Relaxed surfaces of Mn3N4 (Pnma)

Miller indices refer to the conventional cell with roughly a = 9.8 Å, b = 5.7 Å, c = 4.7 Å. A slab's termination, or an adsorbate's site, needn't be the most stable one. Unless it was free, the lattice is the bulk crystal's, which may come from another functional.

A (121) slab with C added as an adsorbate (1 C, 48 Mn and 64 N atoms, net moment 0.3 μB), relaxed in r2SCAN with the first 56 atoms held:
113
Lattice="4.0934 10.1358 0 -11.1118 0 0 0 0 24.1635" pbc="T T F"
N -6.568 3.742 6.004
N 0.043 1.391 6.234
N -3.288 0.228 6.465
N -6.028 0.99 6.585
N -3.917 8.016 6.829
Mn 0.79 6.004 6.886
N 1.47 7.647 6.992
Mn -2.769 9.502 6.976
Mn -1.701 0.755 7.122
Mn -6.741 2.546 7.094
Mn -5.192 4.571 7.054
N -1.357 8.463 7.156
N -6.991 8.637 7.209
Mn -4.336 1.537 7.322
Mn -7.976 6.928 7.403
Mn -2.393 6.92 7.39
Mn -10.18 1.865 7.455
N -3.347 5.048 7.486
N -8.849 5.251 7.539
N -6.157 6.122 7.643
Mn -5.501 7.772 7.551
N -0.855 5.823 7.718
Mn 0.474 9.022 7.845
N -2.527 2.208 7.932
N -8.398 2.384 7.903
Mn -1.619 4.017 7.903
N -5.391 3.048 8.208
N 0.21 3.345 8.235
N -3.383 9.83 8.712
N 2.159 9.864 8.654
N -4.384 0.443 8.783
N -10.338 0.722 8.911
Mn -9.142 4.06 8.995
Mn -7.192 9.082 9.128
N -2.665 7.053 9.243
N -7.948 7.317 9.214
Mn -3.327 5.364 9.276
N -5.455 8.022 9.365
Mn -8.483 1.216 9.548
Mn -6.022 0.282 9.591
Mn -6.404 6.293 9.642
N 0.093 7.966 9.552
Mn -2.852 1.138 9.66
Mn 0.105 2.233 9.718
Mn -0.889 6.244 9.658
N -7.383 4.519 9.852
N -1.878 4.53 9.902
Mn 1.553 7.064 10.046
N -4.889 5.219 10.132
N 0.871 5.404 10.064
Mn -5.675 3.418 10.195
Mn -3.696 8.513 10.19
N -6.748 1.74 10.366
N -9.452 2.661 10.505
N -1.359 1.805 10.671
N -3.885 2.591 10.662
N -1.964 9.313 11.002
N -4.494 10.094 10.992
N 3.571 9.251 11.142
N -3.207 0.027 11.3
Mn -2.163 3.404 11.476
N -0.954 6.688 11.519
Mn -0.176 8.471 11.483
Mn -7.396 4.834 11.616
N -6.73 6.489 11.596
N -3.962 7.372 11.807
N 1.529 7.382 11.813
Mn -5.993 9.718 11.907
Mn -7.091 0.617 11.999
Mn 0.551 5.623 12.024
Mn -4.939 5.655 12.007
Mn -1.47 0.57 12.109
Mn -3.939 1.483 12.06
N -5.951 3.922 12.119
N -0.397 3.896 12.303
N -9.003 4.594 12.445
N -3.19 4.853 12.434
Mn -9.775 2.83 12.531
Mn -2.478 6.533 12.463
Mn -7.824 7.837 12.649
N 0.37 1.088 12.738
N -5.559 1.28 12.9
N -2.492 2.078 12.942
N -8.023 2.015 13.015
N -6.113 8.596 13.38
N -0.381 8.791 13.536
Mn -4.334 7.924 13.666
N -3.324 9.652 13.696
Mn -6.348 2.837 13.821
N 2.548 9.565 13.758
N -5.014 6.099 13.948
N 0.332 5.8 14.04
Mn -0.366 4.151 14.121
N -8.08 6.65 14.133
Mn -6.784 10.081 14.182
Mn -3.541 4.897 14.314
Mn -8.984 4.955 14.258
Mn -5.617 0.172 14.353
N 1.128 3.281 14.447
Mn -8.232 0.963 14.534
N -2.533 6.857 14.502
N -4.548 3.374 14.551
Mn 0.963 9.432 14.584
Mn -3.098 2.38 14.69
N -7.323 4.229 14.677
N -1.967 3.869 14.826
Mn -6.643 5.869 14.796
Mn -0.333 7.377 14.801
N -3.916 0.761 15.126
N -6.658 1.49 15.207
N -9.956 0.392 15.4
C -2.244 7.275 15.603
N 0.94 8.199 15.723

A (121) slab with C added as an adsorbate (1 C, 48 Mn and 64 N atoms), relaxed in r2SCAN with the first 56 atoms held:
113
Lattice="4.0934 10.1358 0 -11.1118 0 0 0 0 24.1635" pbc="T T F"
N -6.568 3.742 6.004
N 0.043 1.391 6.234
N -3.288 0.228 6.465
N -6.028 0.99 6.585
N -3.917 8.016 6.829
Mn 0.79 6.004 6.886
N 1.47 7.647 6.992
Mn -2.769 9.502 6.976
Mn -1.701 0.755 7.122
Mn -6.741 2.546 7.094
Mn -5.192 4.571 7.054
N -1.357 8.463 7.156
N -6.991 8.637 7.209
Mn -4.336 1.537 7.322
Mn -7.976 6.928 7.403
Mn -2.393 6.92 7.39
Mn -10.18 1.865 7.455
N -3.347 5.048 7.486
N -8.849 5.251 7.539
N -6.157 6.122 7.643
Mn -5.501 7.772 7.551
N -0.855 5.823 7.718
Mn 0.474 9.022 7.845
N -2.527 2.208 7.932
N -8.398 2.384 7.903
Mn -1.619 4.017 7.903
N -5.391 3.048 8.208
N 0.21 3.345 8.235
N -3.383 9.83 8.712
N 2.159 9.864 8.654
N -4.384 0.443 8.783
N -10.338 0.722 8.911
Mn -9.142 4.06 8.995
Mn -7.192 9.082 9.128
N -2.665 7.053 9.243
N -7.948 7.317 9.214
Mn -3.327 5.364 9.276
N -5.455 8.022 9.365
Mn -8.483 1.216 9.548
Mn -6.022 0.282 9.591
Mn -6.404 6.293 9.642
N 0.093 7.966 9.552
Mn -2.852 1.138 9.66
Mn 0.105 2.233 9.718
Mn -0.889 6.244 9.658
N -7.383 4.519 9.852
N -1.878 4.53 9.902
Mn 1.553 7.064 10.046
N -4.889 5.219 10.132
N 0.871 5.404 10.064
Mn -5.675 3.418 10.195
Mn -3.696 8.513 10.19
N -6.748 1.74 10.366
N -9.452 2.661 10.505
N -1.359 1.805 10.671
N -3.885 2.591 10.662
N -1.963 9.32 11.004
N -4.48 10.099 11.003
N 3.577 9.245 11.152
N -3.203 0.032 11.3
Mn -2.16 3.401 11.469
N -0.978 6.687 11.541
Mn -0.181 8.489 11.474
Mn -7.401 4.84 11.615
N -6.73 6.494 11.597
N -3.981 7.38 11.767
N 1.531 7.384 11.813
Mn -5.986 9.714 11.907
Mn -7.084 0.642 12.006
Mn -4.94 5.649 11.972
Mn 0.55 5.612 12.026
Mn -1.47 0.562 12.116
Mn -3.923 1.492 12.075
N -5.949 3.935 12.117
N -0.398 3.889 12.298
Mn -2.558 6.483 12.347
N -3.188 4.824 12.395
Mn -9.778 2.83 12.539
N -9.007 4.597 12.465
N 0.378 1.071 12.748
Mn -7.822 7.843 12.669
N -5.555 1.337 12.893
N -8.012 2.042 13.025
N -2.467 2.08 12.952
N -6.02 8.598 13.375
N -0.446 8.869 13.455
Mn -4.191 7.955 13.73
N -3.303 9.696 13.734
Mn -6.33 2.887 13.834
N 2.557 9.528 13.769
N -5.068 6.081 13.94
N 0.296 5.783 14.021
Mn -0.372 4.141 14.116
N -2.474 6.883 14.091
N -8.141 6.677 14.174
Mn -6.777 10.048 14.191
Mn -5.589 0.238 14.349
Mn -9.005 4.977 14.274
Mn -3.428 4.995 14.38
N 1.109 3.276 14.463
Mn -8.228 1.004 14.555
N -4.49 3.445 14.555
Mn -0.651 7.342 14.602
Mn 0.9 9.361 14.577
Mn -3.093 2.402 14.697
N -7.36 4.238 14.715
N -1.929 3.892 14.893
Mn -6.765 5.893 14.937
N -3.91 0.778 15.094
C -4.792 6.469 15.149
N -6.646 1.542 15.209
N -9.981 0.385 15.411
N 0.732 8.165 15.659

A (121) slab with O added as an adsorbate (48 Mn, 64 N and 1 O atoms, net moment 2.1 μB), relaxed in r2SCAN with the first 56 atoms held:
113
Lattice="4.0934 10.1358 0 -11.1118 0 0 0 0 24.1635" pbc="T T F"
N -6.568 3.742 6.004
N 0.043 1.391 6.234
N -3.288 0.228 6.465
N -6.028 0.99 6.585
N -3.917 8.016 6.829
Mn 0.79 6.004 6.886
N 1.47 7.647 6.992
Mn -2.769 9.502 6.976
Mn -1.701 0.755 7.122
Mn -6.741 2.546 7.094
Mn -5.192 4.571 7.054
N -1.357 8.463 7.156
N -6.991 8.637 7.209
Mn -4.336 1.537 7.322
Mn -7.976 6.928 7.403
Mn -2.393 6.92 7.39
Mn -10.18 1.865 7.455
N -3.347 5.048 7.486
N -8.849 5.251 7.539
N -6.157 6.122 7.643
Mn -5.501 7.772 7.551
N -0.855 5.823 7.718
Mn 0.474 9.022 7.845
N -2.527 2.208 7.932
N -8.398 2.384 7.903
Mn -1.619 4.017 7.903
N -5.391 3.048 8.208
N 0.21 3.345 8.235
N -3.383 9.83 8.712
N 2.159 9.864 8.654
N -4.384 0.443 8.783
N -10.338 0.722 8.911
Mn -9.142 4.06 8.995
Mn -7.192 9.082 9.128
N -2.665 7.053 9.243
N -7.948 7.317 9.214
Mn -3.327 5.364 9.276
N -5.455 8.022 9.365
Mn -8.483 1.216 9.548
Mn -6.022 0.282 9.591
Mn -6.404 6.293 9.642
N 0.093 7.966 9.552
Mn -2.852 1.138 9.66
Mn 0.105 2.233 9.718
Mn -0.889 6.244 9.658
N -7.383 4.519 9.852
N -1.878 4.53 9.902
Mn 1.553 7.064 10.046
N -4.889 5.219 10.132
N 0.871 5.404 10.064
Mn -5.675 3.418 10.195
Mn -3.696 8.513 10.19
N -6.748 1.74 10.366
N -9.452 2.661 10.505
N -1.359 1.805 10.671
N -3.885 2.591 10.662
N -1.967 9.315 11.001
N -4.487 10.1 10.996
N 3.589 9.256 11.145
N -3.202 0.034 11.303
Mn -2.155 3.396 11.476
N -0.964 6.687 11.533
Mn -0.178 8.484 11.469
Mn -7.398 4.852 11.612
N -6.718 6.513 11.586
N -3.971 7.37 11.764
N 1.54 7.389 11.814
Mn -5.976 9.713 11.92
Mn -7.091 0.631 12.007
Mn 0.562 5.623 12.025
Mn -4.983 5.657 12.002
Mn -1.465 0.559 12.118
Mn -3.917 1.496 12.079
N -5.95 3.934 12.108
N -0.389 3.897 12.299
N -9 4.595 12.449
N -3.198 4.849 12.432
Mn -2.532 6.533 12.397
Mn -9.768 2.831 12.543
Mn -7.8 7.863 12.662
N 0.381 1.073 12.751
N -5.553 1.314 12.876
N -8.011 2.035 13.031
N -2.457 2.082 12.953
N -6.051 8.592 13.385
N -0.461 8.835 13.458
N -3.311 9.683 13.73
Mn -6.307 2.873 13.827
Mn -4.254 7.882 13.766
N 2.556 9.515 13.755
N -5.082 6.057 13.918
N 0.324 5.803 14.021
Mn -0.345 4.168 14.106
N -8.02 6.654 14.104
N -2.542 6.844 14.194
Mn -6.775 10.056 14.201
Mn -5.592 0.219 14.338
Mn -8.915 5.003 14.258
Mn -3.48 4.994 14.283
N 1.125 3.303 14.452
N -4.489 3.431 14.506
Mn -8.208 0.991 14.555
Mn -0.681 7.327 14.631
Mn 0.894 9.343 14.56
Mn -3.068 2.41 14.692
N -7.273 4.26 14.673
N -1.936 3.914 14.825
Mn -6.624 5.905 14.909
N -3.895 0.773 15.052
N -6.626 1.526 15.203
N -9.971 0.404 15.409
N 0.704 8.159 15.658
O -6.334 6.362 16.383

A (121) slab with OH added as an adsorbate (1 H, 48 Mn, 64 N and 1 O atoms, net moment 3.4 μB), relaxed in RPBE with the first 75 atoms held:
114
Lattice="4.0353 10.3178 0 -11.0859 0 0 0 0 24.2244" pbc="T T F"
N -6.641 3.759 5.953
N -3.465 0.275 6.385
N -6.332 0.933 6.513
N -0.435 1.307 6.471
Mn 0.64 6.145 6.867
N 1.321 7.767 6.939
N -4.059 8.178 6.877
Mn -6.867 2.525 7.048
Mn -2.851 9.569 7.022
Mn -5.361 4.568 7.069
N -1.446 8.573 7.147
Mn -2.026 0.9 7.184
N -7.087 8.643 7.189
Mn -4.56 1.535 7.343
Mn -8.113 6.972 7.413
Mn -2.535 7.032 7.433
N -3.518 5.178 7.496
N 2.01 5.29 7.527
Mn -10.323 1.828 7.575
N -6.306 6.115 7.628
Mn -5.643 7.785 7.591
N -0.953 5.911 7.7
Mn 0.337 9.19 7.805
N -2.809 2.329 7.95
N -8.467 2.426 7.965
Mn -1.831 4.121 7.996
N -5.566 3.054 8.223
N -0.02 3.316 8.381
N 2.028 10.063 8.601
N -4.573 0.409 8.809
N -3.482 10.008 8.755
N -10.359 0.592 8.989
Mn -9.311 4.018 9
Mn -7.31 9.159 9.097
N -8.139 7.367 9.236
Mn -3.416 5.573 9.288
N -2.74 7.254 9.282
N -5.551 8.125 9.382
N 0.032 8.089 9.538
Mn -8.588 1.224 9.555
Mn -6.142 0.3 9.724
Mn -2.959 1.133 9.655
Mn -1.011 6.349 9.701
Mn -6.521 6.368 9.65
Mn 0.156 2.148 9.795
N -7.506 4.581 9.855
N -2.024 4.618 9.907
N -4.951 5.286 10.119
N 0.75 5.441 10.108
Mn 1.387 7.107 10.133
Mn -5.8 3.479 10.233
Mn -3.789 8.685 10.27
N -6.823 1.777 10.462
N -1.412 1.83 10.563
N -3.992 2.614 10.649
N -9.466 2.706 10.59
N 3.436 9.381 11.134
N -2.038 9.472 11.076
N -4.618 10.256 11.161
N 0.792 10.31 11.263
Mn -2.241 3.401 11.454
Mn -0.231 8.607 11.491
Mn -7.418 4.979 11.592
N -6.78 6.645 11.616
N -1.08 6.801 11.605
N -4.006 7.469 11.818
N 1.476 7.506 11.87
Mn -6.187 9.939 11.929
Mn -3.924 1.468 12.001
Mn -5.019 5.737 12.024
Mn -7.107 0.636 12.07
Mn 0.49 5.718 12.074
Mn -1.478 0.545 12.17
N -6.062 3.997 12.186
N -0.479 3.962 12.342
N -3.291 4.827 12.447
Mn -2.618 6.509 12.442
N -8.976 4.719 12.486
Mn -9.803 2.925 12.632
N 0.294 1.177 12.739
Mn -7.791 8.084 12.722
N -5.493 1.358 12.918
N -2.545 2.078 12.968
N -8.057 2.025 13.125
N -6.006 8.77 13.338
N -0.469 9.028 13.502
Mn -4.217 7.95 13.728
N 2.437 9.657 13.757
N -3.227 9.757 13.776
Mn -6.351 2.895 13.929
N -5.146 6.141 13.988
Mn -0.387 4.301 14.134
N 0.293 5.967 14.105
N -7.965 6.802 14.198
N -2.539 6.897 14.233
Mn -6.791 10.257 14.151
Mn -3.514 5.046 14.291
Mn -8.984 5.099 14.3
Mn -5.508 0.229 14.382
Mn -8.036 0.872 14.541
N 1.085 3.454 14.531
N -4.586 3.502 14.57
Mn -3.172 2.517 14.703
Mn -0.676 7.508 14.655
Mn 0.835 9.556 14.671
N -1.979 3.927 14.846
N -7.295 4.352 14.791
Mn -6.67 5.976 14.964
N -9.63 0.474 15.246
N -3.73 0.831 15.206
N -6.596 1.493 15.341
N 0.609 8.318 15.764
O -6.148 6.538 16.592
H -6.87 6.614 17.241

A (121) slab with C added as an adsorbate (1 C, 48 Mn and 64 N atoms, net moment 3.8 μB), relaxed in RPBE with the first 75 atoms held:
113
Lattice="4.0353 10.3178 0 -11.0859 0 0 0 0 24.2244" pbc="T T F"
N -6.641 3.759 5.953
N -3.465 0.275 6.385
N -6.332 0.933 6.513
N -0.435 1.307 6.471
Mn 0.64 6.145 6.867
N 1.321 7.767 6.939
N -4.059 8.178 6.877
Mn -6.867 2.525 7.048
Mn -2.851 9.569 7.022
Mn -5.361 4.568 7.069
N -1.446 8.573 7.147
Mn -2.026 0.9 7.184
N -7.087 8.643 7.189
Mn -4.56 1.535 7.343
Mn -8.113 6.972 7.413
Mn -2.535 7.032 7.433
N -3.518 5.178 7.496
N 2.01 5.29 7.527
Mn -10.323 1.828 7.575
N -6.306 6.115 7.628
Mn -5.643 7.785 7.591
N -0.953 5.911 7.7
Mn 0.337 9.19 7.805
N -2.809 2.329 7.95
N -8.467 2.426 7.965
Mn -1.831 4.121 7.996
N -5.566 3.054 8.223
N -0.02 3.316 8.381
N 2.028 10.063 8.601
N -4.573 0.409 8.809
N -3.482 10.008 8.755
N -10.359 0.592 8.989
Mn -9.311 4.018 9
Mn -7.31 9.159 9.097
N -8.139 7.367 9.236
Mn -3.416 5.573 9.288
N -2.74 7.254 9.282
N -5.551 8.125 9.382
N 0.032 8.089 9.538
Mn -8.588 1.224 9.555
Mn -6.142 0.3 9.724
Mn -2.959 1.133 9.655
Mn -1.011 6.349 9.701
Mn -6.521 6.368 9.65
Mn 0.156 2.148 9.795
N -7.506 4.581 9.855
N -2.024 4.618 9.907
N -4.951 5.286 10.119
N 0.75 5.441 10.108
Mn 1.387 7.107 10.133
Mn -5.8 3.479 10.233
Mn -3.789 8.685 10.27
N -6.823 1.777 10.462
N -1.412 1.83 10.563
N -3.992 2.614 10.649
N -9.466 2.706 10.59
N 3.436 9.381 11.134
N -2.038 9.472 11.076
N -4.618 10.256 11.161
N 0.792 10.31 11.263
Mn -2.241 3.401 11.454
Mn -0.231 8.607 11.491
Mn -7.418 4.979 11.592
N -6.78 6.645 11.616
N -1.08 6.801 11.605
N -4.006 7.469 11.818
N 1.476 7.506 11.87
Mn -6.187 9.939 11.929
Mn -3.924 1.468 12.001
Mn -5.019 5.737 12.024
Mn -7.107 0.636 12.07
Mn 0.49 5.718 12.074
Mn -1.478 0.545 12.17
N -6.062 3.997 12.186
N -0.479 3.962 12.342
N -3.291 4.831 12.444
Mn -2.613 6.514 12.434
N -8.961 4.716 12.526
Mn -9.819 2.923 12.622
Mn -7.813 8.158 12.647
N 0.29 1.18 12.735
N -5.481 1.328 12.912
N -2.533 2.064 12.954
N -8.061 2.013 13.117
N -6.023 8.772 13.331
N -0.466 8.997 13.492
Mn -4.212 7.967 13.708
N -3.249 9.73 13.738
N 2.422 9.689 13.758
Mn -6.408 2.816 13.895
N -5.035 6.189 13.996
Mn -0.416 4.292 14.125
N 0.3 5.937 14.123
Mn -6.807 10.261 14.14
N -2.496 6.928 14.226
Mn -3.444 5.128 14.315
Mn -5.535 0.179 14.37
Mn -9.032 4.93 14.383
N -8.045 7.061 14.408
Mn -8.064 0.828 14.529
N 1.064 3.401 14.547
Mn -3.257 2.549 14.74
N -7.401 4.172 14.72
Mn -0.638 7.496 14.654
Mn 0.806 9.569 14.674
N -1.958 3.969 14.857
N -4.7 3.719 14.968
N -3.836 0.806 15.193
Mn -5.928 5.118 15.197
C -7.328 6.584 15.228
N -9.651 0.436 15.261
N -6.623 1.431 15.336
N 0.578 8.326 15.779

A (121) slab with C added as an adsorbate (1 C, 48 Mn and 64 N atoms, net moment 1.7 μB), relaxed in RPBE with the first 75 atoms held:
113
Lattice="4.0353 10.3178 0 -11.0859 0 0 0 0 24.2244" pbc="T T F"
N -6.641 3.759 5.953
N -3.465 0.275 6.385
N -6.332 0.933 6.513
N -0.435 1.307 6.471
Mn 0.64 6.145 6.867
N 1.321 7.767 6.939
N -4.059 8.178 6.877
Mn -6.867 2.525 7.048
Mn -2.851 9.569 7.022
Mn -5.361 4.568 7.069
N -1.446 8.573 7.147
Mn -2.026 0.9 7.184
N -7.087 8.643 7.189
Mn -4.56 1.535 7.343
Mn -8.113 6.972 7.413
Mn -2.535 7.032 7.433
N -3.518 5.178 7.496
N 2.01 5.29 7.527
Mn -10.323 1.828 7.575
N -6.306 6.115 7.628
Mn -5.643 7.785 7.591
N -0.953 5.911 7.7
Mn 0.337 9.19 7.805
N -2.809 2.329 7.95
N -8.467 2.426 7.965
Mn -1.831 4.121 7.996
N -5.566 3.054 8.223
N -0.02 3.316 8.381
N 2.028 10.063 8.601
N -4.573 0.409 8.809
N -3.482 10.008 8.755
N -10.359 0.592 8.989
Mn -9.311 4.018 9
Mn -7.31 9.159 9.097
N -8.139 7.367 9.236
Mn -3.416 5.573 9.288
N -2.74 7.254 9.282
N -5.551 8.125 9.382
N 0.032 8.089 9.538
Mn -8.588 1.224 9.555
Mn -6.142 0.3 9.724
Mn -2.959 1.133 9.655
Mn -1.011 6.349 9.701
Mn -6.521 6.368 9.65
Mn 0.156 2.148 9.795
N -7.506 4.581 9.855
N -2.024 4.618 9.907
N -4.951 5.286 10.119
N 0.75 5.441 10.108
Mn 1.387 7.107 10.133
Mn -5.8 3.479 10.233
Mn -3.789 8.685 10.27
N -6.823 1.777 10.462
N -1.412 1.83 10.563
N -3.992 2.614 10.649
N -9.466 2.706 10.59
N 3.436 9.381 11.134
N -2.038 9.472 11.076
N -4.618 10.256 11.161
N 0.792 10.31 11.263
Mn -2.241 3.401 11.454
Mn -0.231 8.607 11.491
Mn -7.418 4.979 11.592
N -6.78 6.645 11.616
N -1.08 6.801 11.605
N -4.006 7.469 11.818
N 1.476 7.506 11.87
Mn -6.187 9.939 11.929
Mn -3.924 1.468 12.001
Mn -5.019 5.737 12.024
Mn -7.107 0.636 12.07
Mn 0.49 5.718 12.074
Mn -1.478 0.545 12.17
N -6.062 3.997 12.186
N -0.479 3.962 12.342
Mn -2.629 6.487 12.43
N -8.973 4.722 12.498
N -3.289 4.805 12.45
Mn -9.811 2.923 12.619
N 0.291 1.179 12.733
Mn -7.814 8.066 12.725
N -5.488 1.378 12.91
N -2.545 2.072 12.972
N -8.059 2.033 13.119
N -5.987 8.793 13.333
N -0.468 9.041 13.503
Mn -4.114 8.091 13.735
N 2.442 9.653 13.755
N -3.19 9.808 13.769
Mn -6.384 2.912 13.929
N -5.27 6.099 14.031
Mn -0.39 4.306 14.129
N 0.273 5.971 14.097
N -2.519 6.891 14.196
Mn -6.788 10.263 14.151
Mn -3.412 4.955 14.299
Mn -9.047 5.086 14.319
N -8.099 6.814 14.259
Mn -5.477 0.262 14.385
N 1.043 3.434 14.533
Mn -8.032 0.898 14.551
N -4.601 3.53 14.579
Mn -3.207 2.519 14.688
Mn -0.673 7.521 14.663
Mn 0.842 9.56 14.673
N -1.979 3.909 14.84
N -7.415 4.285 14.85
Mn -6.874 5.934 15.038
C -5.074 6.826 15.074
N -9.631 0.503 15.244
N -3.733 0.848 15.21
N -6.591 1.516 15.349
N 0.617 8.338 15.776

A (021) slab (60 Mn and 80 N atoms, net moment 1.8 μB), relaxed in r2SCAN:
140
Lattice="9.836 0 0 0 11.1118 0 0 0 26.7547" pbc="T T F"
N 9.308 8.284 7.106
N 8.948 3.272 7.291
N 3.202 0.22 7.434
N 8.134 0.466 7.393
Mn 0.697 3.917 7.67
Mn 9.662 1.492 7.941
Mn 8.825 10.012 7.924
Mn 7.453 3.92 8.177
Mn 0.204 7.373 8.2
N 5.976 5.055 8.349
Mn 2.209 9.933 8.256
N 1.412 2.524 8.45
N 0.845 5.618 8.377
N 0.551 10.871 8.385
N 6.487 2.501 8.558
N 6.586 8.067 8.618
N 1.805 8.079 8.718
N 5.728 10.757 8.675
Mn 4.126 0.35 8.78
Mn 7.213 0.723 9.08
Mn 5.031 3.527 9.154
Mn 2.608 6.255 9.164
Mn 5.856 6.595 9.184
Mn 5.061 9.104 9.216
N 3.282 4.422 9.532
N 8.908 1.518 9.605
N 4.27 7.25 9.626
N 4.061 1.926 9.713
N 3.42 10.089 9.732
N 8.207 10.121 9.665
N 8.187 4.516 9.815
N 9.211 7.369 9.855
Mn 2.306 2.741 10.181
Mn 0.011 5.543 10.33
Mn 9.797 11.104 10.303
Mn 1.039 7.959 10.44
Mn 7.542 8.335 10.363
Mn 8.952 3.076 10.559
N 1.653 0.963 10.905
N 0.714 3.771 10.926
N 5.557 3.854 10.938
N 6.555 6.6 10.868
N 5.83 9.089 10.876
N 6.582 1.126 11.018
N 1.657 6.352 10.987
N 0.875 9.627 11.048
Mn 3.891 4.541 11.255
Mn 4.899 2.045 11.52
Mn 4.922 7.546 11.549
Mn 2.604 10.386 11.54
Mn 7.238 4.852 11.568
Mn 5.829 10.749 11.661
N 3.242 3.06 12.023
N 8.97 5.631 12.016
N 4.213 0.292 12.126
N 3.245 8.518 12.106
N 9.139 0.348 12.16
N 8.189 3.143 12.183
N 8.188 8.668 12.228
N 4.056 6.013 12.306
Mn 0.927 1.012 12.55
Mn 7.498 1.36 12.792
Mn 0 4.09 12.79
Mn 2.336 6.792 12.784
Mn 0.001 9.686 12.764
Mn 8.909 7.198 12.975
N 5.759 2.142 13.243
N 1.654 10.662 13.312
N 6.551 10.738 13.307
N 6.575 5.158 13.441
N 0.693 7.88 13.362
N 5.602 7.922 13.375
N 0.844 2.531 13.52
N 1.632 5.05 13.452
Mn 3.978 8.603 13.755
Mn 4.92 0.577 13.971
Mn 2.586 3.324 13.965
Mn 4.926 6.122 13.995
Mn 7.244 8.986 13.972
Mn 5.843 3.684 14.18
N 3.274 7.146 14.536
N 8.963 9.781 14.456
N 3.288 1.541 14.586
N 4.222 4.344 14.58
N 9.131 4.393 14.63
N 8.181 7.265 14.619
N 8.169 1.629 14.722
N 4.046 10.142 14.741
Mn 0.907 5.05 15.097
Mn 9.817 2.641 15.242
Mn 7.52 5.418 15.211
Mn 0.004 8.251 15.2
Mn 2.323 10.946 15.19
Mn 8.838 0.156 15.483
N 1.664 3.567 15.743
N 5.793 6.186 15.716
N 0.656 0.844 15.821
N 5.657 0.874 15.811
N 6.567 3.712 15.818
N 6.546 9.373 15.771
N 0.911 6.712 15.878
N 1.631 9.2 15.888
Mn 4.075 1.581 16.196
Mn 4.879 4.676 16.44
Mn 2.614 7.474 16.407
Mn 5.915 7.822 16.405
Mn 4.931 10.23 16.446
Mn 7.236 1.931 16.556
N 3.284 0.165 16.946
N 8.976 2.765 17.042
N 8.307 5.719 17.037
N 4.274 8.429 16.979
N 3.977 3.14 17.125
N 3.305 5.671 17.095
N 9.16 8.535 17.111
N 8.205 0.254 17.191
Mn 0.127 6.695 17.533
Mn 0.117 1.164 17.604
Mn 0.902 9.215 17.564
Mn 7.507 9.541 17.589
Mn 2.284 3.947 17.666
Mn 9.034 4.344 17.98
N 0.809 5.037 18.059
N 6.667 7.74 18.115
N 1.63 7.759 18.137
N 1.565 2.182 18.207
N 6.324 2.148 18.262
N 5.526 4.848 18.309
N 5.781 10.205 18.308
N 1.046 10.744 18.404
Mn 7.125 5.886 18.544
Mn 2.549 0.761 18.593
Mn 5.031 8.413 18.695
Mn 4.77 3.129 18.784
Mn 3.988 5.643 18.782
Mn 5.658 0.736 19.082
N 8.145 4.478 19.344
N 3.231 4.21 19.383
N 4.065 1.411 19.467
N 4.311 7.132 19.618
